Relaxed point defects in La15AgO24 (I4/m)

Each is one defect in a periodic cell, named by the atoms that it adds and removes. Nearby atoms may have rearranged, and its site needn't be the most stable one. Unless it was free, the lattice is the bulk crystal's, which may come from another functional.

La in place of one O atom (Ag2La31O47, charge +3), loosely relaxed in r2SCAN:
80
Lattice="0 0 9.5598 0 -11.9331 0 11.9331 0 0" pbc="T T T"
O 4.701 -4.406 0.009
La 11.813 -11.892 0.052
O 4.878 -9.965 0.076
La 9.051 -9.366 0.075
O 7.13 -7.608 0.119
O 7.095 -2.08 0.09
La 2.728 -9.356 0.241
O 1.184 -2.048 0.772
O 10.712 -4.363 0.901
La 11.858 -6.463 1.172
O 4.389 -1.378 1.416
O 10.231 -1.405 1.395
O 7.539 -10.593 1.504
O 1.558 -10.832 1.581
O 10.579 -10.372 1.628
O 1.672 -7.921 1.76
La 8.624 -6.063 1.857
La 3.227 -5.902 1.974
La 5.903 -8.927 2.06
La 6.035 -3.065 2.06
La 11.773 -2.945 2.532
La 9.019 -11.843 2.85
O 1.195 -5.04 2.946
La 2.912 -0.288 2.946
La 0.268 -9.361 3.078
O 10.622 -7.242 3.082
O 7.438 -7.472 3.211
O 7.47 -4.555 3.203
O 4.607 -10.53 3.3
O 4.502 -7.392 3.267
O 4.434 -4.39 3.341
O 7.223 -1.518 3.377
O 1.262 -1.986 4.172
O 10.66 -3.948 4.421
Ag 0.027 -11.922 4.582
O 1.878 -10.756 4.725
La 8.903 -8.459 4.75
O 7.934 -10.652 4.758
La 3.459 -8.894 4.773
La 5.99 -6 4.802
La 8.446 -3.084 4.788
O 10.047 -1.135 4.815
La 11.893 -5.958 4.881
La 3.002 -3.427 4.93
O 3.992 -1.287 4.881
La 5.983 -0.001 4.926
O 10.733 -9.986 4.983
O 1.272 -7.926 5.125
La 11.574 -2.449 6.048
O 4.653 -10.371 6.317
O 7.434 -7.516 6.315
O 4.461 -7.382 6.307
O 10.45 -7.312 6.279
O 7.428 -4.594 6.259
O 1.4 -4.722 6.444
O 7.423 -1.52 6.432
O 4.485 -4.391 6.477
La 9.11 -11.674 6.679
La 0.021 -9.149 6.733
La 2.883 -0.047 6.714
O 10.326 -4.151 7.467
O 1.696 -1.984 7.452
La 5.898 -8.815 7.613
La 8.9 -6.089 7.593
La 3.245 -5.919 7.586
La 6.161 -3.145 7.596
O 10.574 -1.343 7.944
O 4.568 -1.209 8.029
O 7.531 -10.533 8.087
O 1.583 -10.421 8.106
O 10.511 -10.373 8.155
La 0.408 -3.855 8.559
La 9.264 -2.744 9.321
La 3.219 -2.471 9.368
La 6.095 -11.921 9.513
O 4.291 -7.186 9.518
O 9.998 -7.177 9.53
O 1.75 -5.408 9.455
O 7.574 -4.849 9.491
Ag 5.929 -6.013 9.554

La in place of one O atom (Ag2La31O47, charge +4, atomic moments summing to 0.9 μB), loosely relaxed in r2SCAN:
80
Lattice="0 0 9.5598 0 -11.9331 0 11.9331 0 0" pbc="T T T"
La 11.815 -11.9 0.055
O 4.867 -9.964 0.075
La 9.055 -9.36 0.072
O 7.135 -7.606 0.115
O 7.09 -2.078 0.084
La 2.729 -9.322 0.211
O 1.196 -2.061 0.805
O 10.711 -4.35 0.952
La 11.852 -6.449 1.183
O 4.402 -1.361 1.395
O 10.237 -1.407 1.4
O 7.532 -10.584 1.493
O 1.561 -10.808 1.559
O 10.578 -10.38 1.625
O 1.676 -7.902 1.762
La 8.621 -6.071 1.853
La 5.897 -8.921 2.05
La 3.228 -5.892 1.979
La 6.03 -3.059 2.06
La 11.754 -2.924 2.561
La 8.998 -11.846 2.825
La 2.944 -0.256 2.899
La 0.275 -9.344 3.04
O 1.211 -4.981 2.983
O 10.634 -7.268 3.085
O 7.454 -7.49 3.221
O 7.463 -4.56 3.199
O 4.588 -10.517 3.309
O 4.504 -7.389 3.28
O 4.413 -4.366 3.342
O 7.225 -1.52 3.378
O 1.172 -1.782 4.255
O 10.66 -3.959 4.448
Ag 0.021 -11.921 4.622
O 1.787 -10.77 4.699
La 8.903 -8.494 4.738
O 7.95 -10.671 4.758
La 3.45 -8.882 4.776
La 5.992 -6.003 4.796
La 8.443 -3.095 4.771
O 10.134 -1.122 4.777
La 11.9 -5.972 4.885
La 2.987 -3.409 4.928
O 3.973 -1.276 4.855
La 5.983 -0.006 4.936
O 10.793 -10.159 4.98
O 1.265 -7.946 5.121
La 11.547 -2.503 6.116
O 7.437 -4.598 6.246
O 4.64 -10.37 6.309
O 7.443 -7.536 6.285
O 4.456 -7.381 6.304
O 10.444 -7.365 6.256
O 1.392 -4.707 6.445
O 4.466 -4.362 6.442
O 7.44 -1.53 6.412
La 9.104 -11.685 6.696
La 0.035 -9.159 6.749
La 2.889 -0.062 6.717
O 10.333 -4.177 7.517
O 1.69 -1.984 7.473
La 5.898 -8.815 7.607
La 8.903 -6.106 7.581
La 3.253 -5.901 7.585
La 6.169 -3.151 7.586
O 10.558 -1.355 7.95
O 4.574 -1.212 8.004
O 7.537 -10.529 8.074
O 1.589 -10.418 8.084
O 10.516 -10.38 8.153
La 0.423 -3.857 8.616
La 9.253 -2.761 9.339
La 3.229 -2.47 9.364
La 6.093 -11.915 9.498
O 4.3 -7.181 9.517
O 10.011 -7.172 9.527
Ag 5.936 -6.012 9.545
O 1.759 -5.42 9.468
O 7.584 -4.855 9.48
O 4.707 -4.407 9.544
